Relaxed structures: Fm-3m AgCl(100) on I4mm BaSrTi2O6(110) [perovskite (100)]

2 cells of AgCl(100) on 1 of BaSrTi2O6(110), with [010] along [1-11]; the film is strained by +1.9% and +1.4% in the plane and −1.4% along its normal. The learned potential PET-MAD placed the film on the substrate, for up to three pairs of terminations. DFT then relaxed up to 6 Å on each side of the interface, with the rest of the substrate held and the rest of the film rigid, and the same atoms of each slab alone.

The interface (16 Ag, 5 Ba, 16 Cl, 30 O, 5 Sr and 10 Ti atoms), relaxed in r2SCAN+rVV10:
82
Lattice="5.5915 0 0 -0.0288 5.5914 0 0 0 53.76" pbc="T T F"
O 2.719 0.034 7.287
Ba 2.768 2.816 7.277
O 5.54 2.867 7.287
Sr 0 0.008 7.562
Ti 2.793 0.007 9.184
O 4.146 1.434 9.196
O 1.347 1.451 9.212
Ti -0.013 2.805 9.184
O 1.335 4.23 9.228
O 4.117 4.235 9.209
Ba 5.572 0.024 11.242
O 2.752 0.059 11.214
Sr 2.778 2.807 11.237
O 5.513 2.838 11.215
O 1.331 1.457 13.171
O 4.134 1.45 13.166
Ti -0.013 2.795 13.171
O 1.324 4.246 13.176
O 4.112 4.253 13.171
Ti 2.768 5.59 13.171
O 2.739 0.049 15.143
Sr 5.584 0.007 15.143
Ba 2.758 2.819 15.143
O 5.528 2.852 15.143
O 1.331 1.457 17.114
O 4.134 1.45 17.119
Ti -0.013 2.795 17.114
O 1.324 4.246 17.109
O 4.112 4.253 17.114
Ti 2.768 5.59 17.114
Ba 5.568 0.024 19.086
O 2.747 0.056 19.086
Sr 2.774 2.803 19.086
O 5.521 2.845 19.086
O 1.337 1.479 21.048
O 4.146 1.478 21.046
Ti 5.554 2.747 21.045
Ti 2.743 5.542 21.044
O 1.341 4.267 21.057
O 4.115 4.271 21.053
O 2.753 0.063 23.023
O 5.534 2.885 23.024
Ba 2.747 2.798 23.053
Sr 5.533 5.561 23.103
Ti 5.546 2.705 24.925
Ti 2.736 5.51 24.925
O 1.311 1.479 24.961
O 4.171 1.482 24.967
O 1.336 4.306 24.97
O 4.125 4.312 24.968
Ag 5.549 0.077 26.996
Ag 2.742 2.897 27.081
Cl 2.751 0.146 27.47
Cl 5.535 2.926 27.468
Cl 5.534 0.088 30.014
Cl 2.725 2.889 30.014
Ag 2.728 0.078 30.137
Ag 5.514 2.87 30.137
Cl 2.748 0.104 32.779
Ag 5.543 0.104 32.779
Ag 2.733 2.9 32.779
Cl 5.529 2.9 32.779
Ag 2.748 0.104 35.491
Cl 5.543 0.104 35.491
Cl 2.733 2.9 35.491
Ag 5.529 2.9 35.491
Cl 2.748 0.104 38.204
Ag 5.543 0.104 38.204
Ag 2.733 2.9 38.204
Cl 5.529 2.9 38.204
Ag 2.748 0.104 40.917
Cl 5.543 0.104 40.917
Cl 2.733 2.9 40.917
Ag 5.529 2.9 40.917
Cl 2.775 0.126 43.595
Cl 5.556 2.922 43.595
Ag 5.571 0.125 43.715
Ag 2.761 2.921 43.715
Ag 2.766 0.12 46.266
Ag 5.547 2.916 46.266
Cl 5.561 0.125 46.461
Cl 2.75 2.921 46.461

The strained slab of Fm-3m AgCl(100) alone (16 Ag and 16 Cl atoms), relaxed in r2SCAN+rVV10:
32
Lattice="5.5915 0 0 -0.0288 5.5914 0 0 0 33.6" pbc="T T F"
Cl 2.27 0.598 7.222
Cl 5.054 3.392 7.228
Ag 4.95 0.713 7.561
Ag 2.146 3.51 7.557
Ag 2.766 0.094 9.886
Ag 5.544 2.893 9.894
Cl 5.556 0.103 10.072
Cl 2.743 2.896 10.071
Cl 2.746 0.103 12.726
Ag 5.542 0.103 12.726
Ag 2.732 2.899 12.726
Cl 5.527 2.899 12.726
Ag 2.746 0.103 15.439
Cl 5.542 0.103 15.439
Cl 2.732 2.899 15.439
Ag 5.527 2.899 15.439
Cl 2.746 0.103 18.152
Ag 5.542 0.103 18.152
Ag 2.732 2.899 18.152
Cl 5.527 2.899 18.152
Ag 2.746 0.103 20.865
Cl 5.542 0.103 20.865
Cl 2.732 2.899 20.865
Ag 5.527 2.899 20.865
Cl 2.773 0.125 23.543
Cl 5.555 2.921 23.543
Ag 5.569 0.123 23.663
Ag 2.759 2.919 23.663
Ag 2.764 0.118 26.214
Ag 5.545 2.914 26.214
Cl 5.559 0.124 26.409
Cl 2.749 2.92 26.409

The interface (16 Ag, 5 Ba, 16 Cl, 30 O, 5 Sr and 10 Ti atoms), relaxed in r2SCAN+rVV10:
82
Lattice="5.5915 0 0 -0.0288 5.5914 0 0 0 53.76" pbc="T T F"
O 4.052 1.434 7.142
O 1.283 1.476 7.148
O 1.266 4.208 7.136
O 4.03 4.243 7.154
Ti 2.86 0.03 7.255
Ti 0.057 2.826 7.252
Sr 2.8 2.828 8.976
O 2.732 0.042 9.113
Ba 5.584 0.033 9.055
O 5.501 2.837 9.111
Ti 2.846 0.019 11.105
O 1.296 1.448 11.096
O 4.104 1.436 11.079
Ti 0.034 2.813 11.105
O 1.292 4.233 11.094
O 4.089 4.256 11.085
O 2.739 0.049 13.05
Sr 5.584 0.007 13.05
Ba 2.758 2.819 13.05
O 5.528 2.852 13.05
O 1.331 1.457 15.022
O 4.134 1.45 15.027
Ti -0.013 2.795 15.022
O 1.324 4.246 15.017
O 4.112 4.253 15.022
Ti 2.768 5.59 15.022
Ba 5.568 0.024 16.994
O 2.747 0.056 16.994
Sr 2.774 2.803 16.994
O 5.521 2.845 16.994
O 1.331 1.457 18.966
O 4.134 1.45 18.961
Ti -0.013 2.795 18.966
O 1.324 4.246 18.971
O 4.112 4.253 18.966
Ti 2.768 5.59 18.966
O 2.737 0.045 20.929
Sr 5.584 0.013 20.908
Ba 2.757 2.822 20.905
O 5.532 2.85 20.929
Ti 2.795 0.017 22.935
O 1.337 1.446 22.907
O 4.141 1.438 22.898
Ti 5.574 2.811 22.935
O 1.332 4.233 22.912
O 4.122 4.246 22.903
Sr 2.769 2.819 24.63
Ba 5.569 0.029 24.821
O 2.758 0.057 24.864
O 5.511 2.834 24.864
Ag 2.761 0.045 27.263
Ag 5.535 2.828 27.263
Cl 2.734 2.844 27.529
Cl 5.551 0.039 27.79
Cl 2.751 0.046 30.176
Cl 5.539 2.829 30.176
Ag 2.734 2.829 30.256
Ag 5.528 0.008 30.373
Cl 0.026 0.125 32.947
Ag 2.821 0.125 32.947
Ag 0.011 2.921 32.947
Cl 2.807 2.921 32.947
Ag 0.026 0.125 35.66
Cl 2.821 0.125 35.66
Cl 0.011 2.921 35.66
Ag 2.807 2.921 35.66
Cl 0.026 0.125 38.373
Ag 2.821 0.125 38.373
Ag 0.011 2.921 38.373
Cl 2.807 2.921 38.373
Ag 0.026 0.125 41.085
Cl 2.821 0.125 41.085
Cl 0.011 2.921 41.085
Ag 2.807 2.921 41.085
Cl 0.053 0.147 43.764
Cl 2.834 2.942 43.764
Ag 2.849 0.145 43.884
Ag 0.039 2.941 43.884
Ag 0.044 0.14 46.435
Ag 2.825 2.936 46.435
Cl 2.839 0.146 46.629
Cl 0.028 2.941 46.629
